Relaxed surfaces of MnCr2 (P-3m1)

Miller indices refer to the conventional cell with roughly a = 4.2 Å, c = 2.6 Å. A slab's termination, or an adsorbate's site, needn't be the most stable one. Unless it was free, the lattice is the bulk crystal's, which may come from another functional.

A (10-10) slab (12 Cr and 6 Mn atoms), relaxed in r2SCAN+rVV10:
18
Lattice="4.251 0 0 0 5.2085 0 0 0 24.0972" pbc="T T F"
Cr 0 1.537 7.196
Cr 0 4.142 7.196
Mn 2.125 2.47 8.378
Mn 2.125 5.074 8.378
Cr 0 0.797 9.582
Cr 0 3.401 9.582
Cr 2.125 1.705 10.821
Cr 2.125 4.309 10.821
Mn 0 0 12.049
Mn 0 2.604 12.049
Cr 2.125 0.899 13.276
Cr 2.125 3.503 13.276
Cr 0 1.808 14.515
Cr 0 4.412 14.515
Mn 2.125 0.134 15.719
Mn 2.125 2.739 15.719
Cr 0 1.067 16.902
Cr 0 3.671 16.902

A (01-11) slab (20 Cr and 10 Mn atoms), relaxed in r2SCAN+rVV10:
30
Lattice="4.251 0 0 0 9.0189 0 0 0 22.7871" pbc="T T F"
Mn 0 0.027 7.119
Mn 2.125 4.536 7.119
Cr 2.125 1.499 7.169
Cr 0 3.006 7.152
Cr 0 6.008 7.169
Cr 2.125 7.515 7.152
Cr 0 1.502 9.275
Mn 2.125 3.013 9.266
Cr 0 4.504 9.28
Cr 2.125 6.011 9.275
Mn 0 7.522 9.266
Cr 2.125 9.013 9.28
Mn 2.125 1.501 11.394
Cr 0 3.005 11.398
Cr 2.125 4.507 11.389
Mn 0 6.011 11.394
Cr 2.125 7.514 11.398
Cr 0 9.017 11.389
Cr 0 1.501 13.512
Cr 2.125 3.009 13.507
Mn 0 4.5 13.521
Cr 2.125 6.011 13.512
Cr 0 7.518 13.507
Mn 2.125 9.009 13.521
Cr 2.125 1.504 15.618
Cr 2.125 4.507 15.635
Cr 0 6.014 15.618
Cr 0 9.016 15.635
Mn 0 2.976 15.669
Mn 2.125 7.485 15.669

A (11-20) slab (20 Cr and 10 Mn atoms), relaxed in r2SCAN+rVV10:
30
Lattice="5.2085 0 0 0 7.3629 0 0 0 22.7819" pbc="T T F"
Cr 1.724 2.437 7.145
Cr 4.328 2.437 7.145
Cr 0.88 4.926 7.145
Cr 3.485 4.926 7.145
Mn 0 0 7.167
Mn 2.604 0 7.167
Cr 0.874 1.228 9.268
Cr 3.478 1.228 9.268
Mn 0 3.681 9.279
Mn 2.604 3.681 9.279
Cr 1.73 6.135 9.268
Cr 4.335 6.135 9.268
Mn 0 0 11.391
Mn 2.604 0 11.391
Cr 1.743 2.457 11.391
Cr 4.348 2.457 11.391
Cr 0.861 4.906 11.391
Cr 3.465 4.906 11.391
Cr 0.874 1.228 13.514
Cr 3.478 1.228 13.514
Mn 0 3.681 13.503
Mn 2.604 3.681 13.503
Cr 1.73 6.135 13.514
Cr 4.335 6.135 13.514
Mn 0 0 15.615
Mn 2.604 0 15.615
Cr 1.724 2.437 15.637
Cr 4.328 2.437 15.637
Cr 0.88 4.926 15.637
Cr 3.485 4.926 15.637

A (10-11) slab (20 Cr and 10 Mn atoms), relaxed in r2SCAN+rVV10:
30
Lattice="4.251 0 0 0 9.0189 0 0 0 24.1988" pbc="T T F"
Cr 0 2.715 7.111
Cr 2.125 7.224 7.111
Mn 0 0.146 7.781
Mn 2.125 4.656 7.781
Cr 2.125 2.091 8.533
Cr 0 6.6 8.533
Cr 0 4.067 9.249
Cr 2.125 8.576 9.249
Mn 0 1.522 9.96
Mn 2.125 6.032 9.96
Cr 2.125 3.522 10.679
Cr 0 8.031 10.679
Cr 2.125 1.007 11.387
Cr 0 5.516 11.387
Mn 0 3.008 12.099
Mn 2.125 7.517 12.099
Cr 0 0.5 12.812
Cr 2.125 5.009 12.812
Cr 2.125 2.494 13.52
Cr 0 7.004 13.52
Mn 0 4.494 14.239
Mn 2.125 9.003 14.239
Cr 0 1.949 14.95
Cr 2.125 6.459 14.95
Cr 2.125 3.925 15.666
Cr 0 8.434 15.666
Mn 2.125 1.36 16.418
Mn 0 5.87 16.418
Cr 0 3.301 17.087
Cr 2.125 7.81 17.087

A (21-30) slab (32 Cr and 16 Mn atoms), relaxed in r2SCAN+rVV10:
48
Lattice="5.2085 0 0 0 11.247 0 0 0 24.9478" pbc="T T F"
Cr 1.565 10.486 7.238
Cr 4.169 10.486 7.238
Mn 2.5 8.051 7.607
Mn 5.104 8.051 7.607
Cr 0.818 5.628 8.041
Cr 3.422 5.628 8.041
Cr 1.69 3.162 8.502
Cr 4.294 3.162 8.502
Mn 2.552 0.814 9.069
Mn 5.156 0.814 9.069
Cr 0.811 9.655 9.463
Cr 3.415 9.655 9.463
Cr 1.677 7.235 9.91
Cr 4.281 7.235 9.91
Mn 2.583 4.821 10.371
Mn 5.187 4.821 10.371
Cr 0.888 2.426 10.855
Cr 3.492 2.426 10.855
Cr 1.737 0.006 11.331
Cr 4.342 0.006 11.331
Mn 2.57 8.837 11.776
Mn 5.175 8.837 11.776
Cr 0.839 6.417 12.237
Cr 3.443 6.417 12.237
Cr 1.765 4.027 12.711
Cr 4.369 4.027 12.711
Mn 0.034 1.607 13.172
Mn 2.638 1.607 13.172
Cr 0.867 10.438 13.617
Cr 3.471 10.438 13.617
Cr 1.717 8.018 14.092
Cr 4.321 8.018 14.092
Mn 0.021 5.623 14.577
Mn 2.625 5.623 14.577
Cr 0.927 3.209 15.038
Cr 3.532 3.209 15.038
Cr 1.794 0.789 15.485
Cr 4.398 0.789 15.485
Mn 0.053 9.63 15.879
Mn 2.657 9.63 15.879
Cr 0.915 7.282 16.446
Cr 3.519 7.282 16.446
Cr 1.787 4.815 16.907
Cr 4.391 4.815 16.907
Mn 0.104 2.392 17.34
Mn 2.708 2.392 17.34
Cr 1.039 11.204 17.71
Cr 3.644 11.204 17.71

A (20-21) slab (16 Cr and 8 Mn atoms), relaxed in r2SCAN+rVV10:
24
Lattice="4.251 0 0 2.1255 6.3782 0 0 0 24.8041" pbc="T T F"
Cr 2.125 0.013 7.087
Mn 4.251 2.085 7.084
Cr 2.125 4.235 7.122
Cr 0 0 8.604
Cr 2.125 2.128 8.598
Mn 4.251 4.24 8.612
Cr 4.251 2.132 10.15
Cr 2.125 4.257 10.152
Mn 4.251 6.371 10.16
Cr 0 0 11.64
Mn 2.125 2.124 11.631
Cr 4.251 4.255 11.645
Cr 2.125 0.005 13.164
Cr 4.251 2.129 13.159
Mn 2.125 4.259 13.173
Mn 4.251 0.012 14.644
Cr 2.125 2.126 14.652
Cr 4.251 4.252 14.654
Cr 2.125 0.006 16.2
Mn 4.251 2.144 16.193
Cr 2.125 4.256 16.206
Cr 2.125 2.149 17.683
Mn 4.251 4.298 17.72
Cr 2.125 6.37 17.717

A (10-12) slab (36 Cr and 18 Mn atoms), relaxed in r2SCAN+rVV10:
54
Lattice="4.251 0 0 0 15.6198 0 0 0 24.1041" pbc="T T F"
Mn 0 0.23 7.146
Mn 0 8.04 7.146
Cr 0 2.786 7.168
Cr 0 5.406 7.214
Cr 0 10.596 7.168
Cr 0 13.216 7.214
Mn 2.125 4.434 8.336
Mn 2.125 12.244 8.336
Cr 2.125 1.844 8.379
Cr 2.125 7.077 8.393
Cr 2.125 9.653 8.379
Cr 2.125 14.887 8.393
Mn 0 0.92 9.601
Cr 0 3.527 9.575
Cr 0 6.13 9.6
Mn 0 8.73 9.601
Cr 0 11.337 9.575
Cr 0 13.94 9.6
Cr 2.125 0.021 10.839
Cr 2.125 2.624 10.821
Mn 2.125 5.216 10.816
Cr 2.125 7.831 10.839
Cr 2.125 10.434 10.821
Mn 2.125 13.026 10.816
Cr 0 4.347 12.039
Cr 0 12.156 12.039
Mn 0 1.737 12.052
Cr 0 6.937 12.065
Mn 0 9.547 12.052
Cr 0 14.747 12.065
Cr 2.125 0.85 13.284
Cr 2.125 3.452 13.265
Mn 2.125 6.067 13.288
Cr 2.125 8.66 13.284
Cr 2.125 11.262 13.265
Mn 2.125 13.877 13.288
Mn 0 2.553 14.503
Cr 0 5.153 14.504
Cr 0 7.757 14.529
Mn 0 10.363 14.503
Cr 0 12.963 14.504
Cr 0 15.566 14.529
Cr 2.125 1.63 15.725
Cr 2.125 4.207 15.712
Cr 2.125 9.44 15.725
Cr 2.125 12.017 15.712
Mn 2.125 6.849 15.768
Mn 2.125 14.659 15.768
Cr 0 0.688 16.936
Cr 0 5.878 16.891
Cr 0 8.498 16.936
Cr 0 13.688 16.891
Mn 0 3.244 16.958
Mn 0 11.054 16.958

A (0001) slab (8 Cr and 4 Mn atoms), relaxed in r2SCAN+rVV10:
12
Lattice="4.251 0 0 -2.1255 3.6814 0 0 0 23.8324" pbc="T T F"
Cr 2.125 1.227 7.166
Mn 0 0 8.089
Cr 0 2.454 8.826
Cr 2.125 1.227 9.765
Mn 0 0 10.629
Cr 0 2.454 11.476
Cr 2.125 1.227 12.357
Mn 0 0 13.203
Cr 0 2.454 14.068
Cr 2.125 1.227 15.007
Mn 0 0 15.744
Cr 0 2.454 16.666

A (12-31) slab (36 Cr and 18 Mn atoms), relaxed in r2SCAN+rVV10:
54
Lattice="6.7231 0 0 1.3473 9.8791 0 0 0 24.0997" pbc="T T F"
Cr 4.837 1.506 7.178
Cr 2.817 3.193 7.192
Mn 0.887 4.859 7.185
Cr 5.51 6.446 7.178
Cr 3.491 8.132 7.192
Mn 1.56 9.799 7.185
Cr 2.773 0.482 8.381
Cr 0.752 2.148 8.395
Mn 5.468 3.774 8.359
Cr 3.447 5.422 8.381
Cr 1.426 7.088 8.395
Mn 6.141 8.714 8.359
Cr 5.419 1.066 9.585
Mn 3.403 2.72 9.595
Cr 1.389 4.362 9.599
Cr 6.092 6.006 9.585
Mn 4.077 7.659 9.595
Cr 2.062 9.301 9.599
Mn 1.353 1.646 10.831
Cr 6.06 3.284 10.82
Cr 4.048 4.928 10.825
Mn 2.026 6.585 10.831
Cr 6.734 8.224 10.82
Cr 4.722 9.868 10.825
Mn 6.049 0.548 12.05
Cr 4.032 2.191 12.044
Mn 6.723 5.488 12.05
Cr 4.706 7.131 12.044
Cr 2.017 3.844 12.056
Cr 2.691 8.784 12.056
Cr 2.001 1.108 13.275
Cr 6.712 2.751 13.28
Mn 4.697 4.39 13.269
Cr 2.675 6.047 13.275
Cr 7.386 7.691 13.28
Mn 5.37 9.33 13.269
Cr 6.68 0.03 14.515
Cr 4.661 1.674 14.501
Mn 2.646 3.316 14.504
Cr 7.354 4.969 14.515
Cr 5.334 6.613 14.501
Mn 3.32 8.256 14.504
Cr 2.603 0.614 15.719
Mn 0.582 2.261 15.741
Cr 5.297 3.887 15.705
Cr 3.277 5.553 15.719
Mn 1.255 7.201 15.741
Cr 5.971 8.827 15.705
Mn 5.163 1.176 16.915
Cr 3.232 2.843 16.908
Cr 1.213 4.529 16.922
Mn 5.836 6.116 16.915
Cr 3.906 7.782 16.908
Cr 1.886 9.469 16.922

A (11-21) slab (28 Cr and 14 Mn atoms), relaxed in r2SCAN+rVV10:
42
Lattice="6.7231 0 0 0 7.3629 0 0 0 25.26" pbc="T T F"
Cr 1.349 2.68 7.148
Cr 4.711 6.362 7.148
Mn 1.927 0.148 7.625
Mn 5.288 3.829 7.625
Cr 6.072 1.359 8.226
Cr 2.711 5.041 8.226
Cr 3.362 2.527 8.806
Cr 0 6.208 8.806
Mn 4.018 0.061 9.326
Mn 0.657 3.742 9.326
Cr 1.356 1.27 9.868
Cr 4.717 4.951 9.868
Cr 5.394 2.478 10.433
Cr 2.033 6.159 10.433
Mn 6.051 0.004 10.991
Mn 2.689 3.686 10.991
Cr 3.37 1.232 11.534
Cr 0.009 4.914 11.534
Cr 0.679 2.456 12.076
Cr 4.04 6.137 12.076
Mn 1.347 0 12.63
Mn 4.709 3.681 12.63
Cr 5.377 1.226 13.184
Cr 2.016 4.907 13.184
Cr 2.686 2.449 13.726
Cr 6.047 6.131 13.726
Mn 0.005 3.677 14.269
Mn 3.367 7.359 14.269
Cr 0.662 1.204 14.827
Cr 4.023 4.885 14.827
Cr 4.7 2.411 15.392
Cr 1.339 6.093 15.392
Mn 2.038 3.621 15.934
Mn 5.4 7.302 15.934
Cr 2.694 1.155 16.454
Cr 6.056 4.836 16.454
Cr 6.707 2.322 17.034
Cr 3.346 6.004 17.034
Mn 4.129 3.534 17.635
Mn 0.768 7.215 17.635
Cr 4.707 1.001 18.112
Cr 1.345 4.683 18.112

A (01-12) slab (36 Cr and 18 Mn atoms), relaxed in r2SCAN+rVV10:
54
Lattice="4.251 0 0 0 15.6198 0 0 0 24.9225" pbc="T T F"
Cr 2.125 1.446 7.173
Cr 2.125 9.256 7.173
Mn 0 7.725 7.547
Mn 0 15.535 7.547
Cr 2.125 6.301 7.953
Cr 2.125 14.111 7.953
Cr 0 4.824 8.379
Cr 0 12.633 8.379
Mn 2.125 3.454 8.85
Mn 2.125 11.264 8.85
Cr 0 1.992 9.164
Cr 0 9.802 9.164
Cr 2.125 0.553 9.592
Cr 2.125 8.363 9.592
Mn 0 6.914 9.998
Mn 0 14.724 9.998
Cr 2.125 5.492 10.421
Cr 2.125 13.302 10.421
Cr 0 4.042 10.843
Cr 0 11.852 10.843
Mn 2.125 2.602 11.245
Mn 2.125 10.412 11.245
Cr 0 1.15 11.631
Cr 0 8.96 11.631
Cr 2.125 7.52 12.05
Cr 2.125 15.33 12.05
Mn 0 6.073 12.461
Mn 0 13.883 12.461
Cr 2.125 4.626 12.872
Cr 2.125 12.436 12.872
Cr 0 3.186 13.292
Cr 0 10.996 13.292
Mn 2.125 1.734 13.678
Mn 2.125 9.544 13.678
Cr 0 0.294 14.079
Cr 0 8.104 14.079
Cr 2.125 6.654 14.502
Cr 2.125 14.464 14.502
Mn 0 5.232 14.924
Mn 0 13.042 14.924
Cr 2.125 3.783 15.331
Cr 2.125 11.593 15.331
Cr 0 2.344 15.758
Cr 0 10.154 15.758
Mn 2.125 0.883 16.073
Mn 2.125 8.692 16.073
Cr 0 7.323 16.543
Cr 0 15.132 16.543
Cr 2.125 5.845 16.969
Cr 2.125 13.655 16.969
Mn 0 4.421 17.376
Mn 0 12.231 17.376
Cr 2.125 2.89 17.75
Cr 2.125 10.7 17.75

A (21-31) slab (36 Cr and 18 Mn atoms), relaxed in r2SCAN+rVV10 with the first 18 atoms held:
54
Lattice="6.7231 0 0 -1.3473 9.8791 0 0 0 24.9171" pbc="T T F"
Mn 5.376 4.392 10.822
Mn 4.702 9.331 10.822
Cr 2.688 3.11 11.23
Cr 2.014 8.05 11.23
Cr -0.004 1.831 11.641
Cr -0.677 6.771 11.641
Mn 4.032 0.55 12.049
Mn 3.358 5.489 12.049
Cr 0.671 4.208 12.457
Cr -0.003 9.148 12.457
Cr 4.702 2.929 12.868
Cr 4.028 7.869 12.868
Mn 2.014 1.648 13.276
Mn 1.341 6.587 13.276
Cr 6.05 0.366 13.685
Cr 5.376 5.306 13.685
Cr 2.684 4.027 14.095
Cr 2.011 8.966 14.095
Mn 4.742 0.87 7.115
Mn 4.068 5.81 7.115
Cr 1.301 4.68 7.539
Cr 0.627 9.619 7.539
Cr 5.361 3.349 7.931
Cr 4.687 8.289 7.931
Mn 2.701 2.109 8.339
Mn 2.028 7.048 8.339
Cr 0.003 0.851 8.782
Cr -0.671 5.79 8.782
Cr 3.347 4.521 9.152
Cr 2.674 9.461 9.152
Mn 0.68 3.263 9.598
Mn 0.006 8.202 9.598
Cr 4.706 1.989 9.99
Cr 4.032 6.929 9.99
Cr 2.019 0.724 10.412
Cr 1.346 5.664 10.412
Mn -0.015 2.755 14.506
Mn -0.689 7.694 14.506
Cr 4.038 1.493 14.929
Cr 3.364 6.433 14.929
Cr 1.337 0.215 15.327
Cr 0.663 5.154 15.327
Mn 4.692 3.911 15.753
Mn 4.018 8.85 15.753
Cr 2.016 2.639 16.152
Cr 1.342 7.578 16.152
Cr 6.039 1.381 16.572
Cr 5.365 6.32 16.572
Mn 3.314 0.165 16.999
Mn 2.641 5.104 16.999
Cr 0.054 3.794 17.42
Cr -0.62 8.734 17.42
Cr 3.999 2.586 17.781
Cr 3.326 7.526 17.781

A (02-21) slab (16 Cr and 8 Mn atoms), relaxed in r2SCAN+rVV10:
24
Lattice="4.251 0 0 -2.1255 6.3782 0 0 0 25.8022" pbc="T T F"
Cr 0 2.855 7.185
Mn 2.125 4.368 7.686
Cr 0 5.774 8.118
Cr 0 0.753 8.758
Mn 2.125 2.162 9.099
Cr 0 3.583 9.645
Cr 2.125 4.975 10.159
Mn 2.125 0.013 10.659
Cr 0 1.425 11.173
Cr 2.125 2.83 11.64
Mn 0 4.247 12.153
Cr 2.125 5.666 12.652
Cr 2.125 0.707 13.15
Mn 0 2.126 13.65
Cr 2.125 3.543 14.163
Cr 0 4.949 14.629
Mn 2.125 6.36 15.143
Cr 2.125 1.398 15.644
Cr 0 2.79 16.158
Mn 2.125 4.211 16.704
Cr 0 5.62 17.045
Cr 0 0.599 17.685
Mn 2.125 2.005 18.117
Cr 0 3.518 18.617
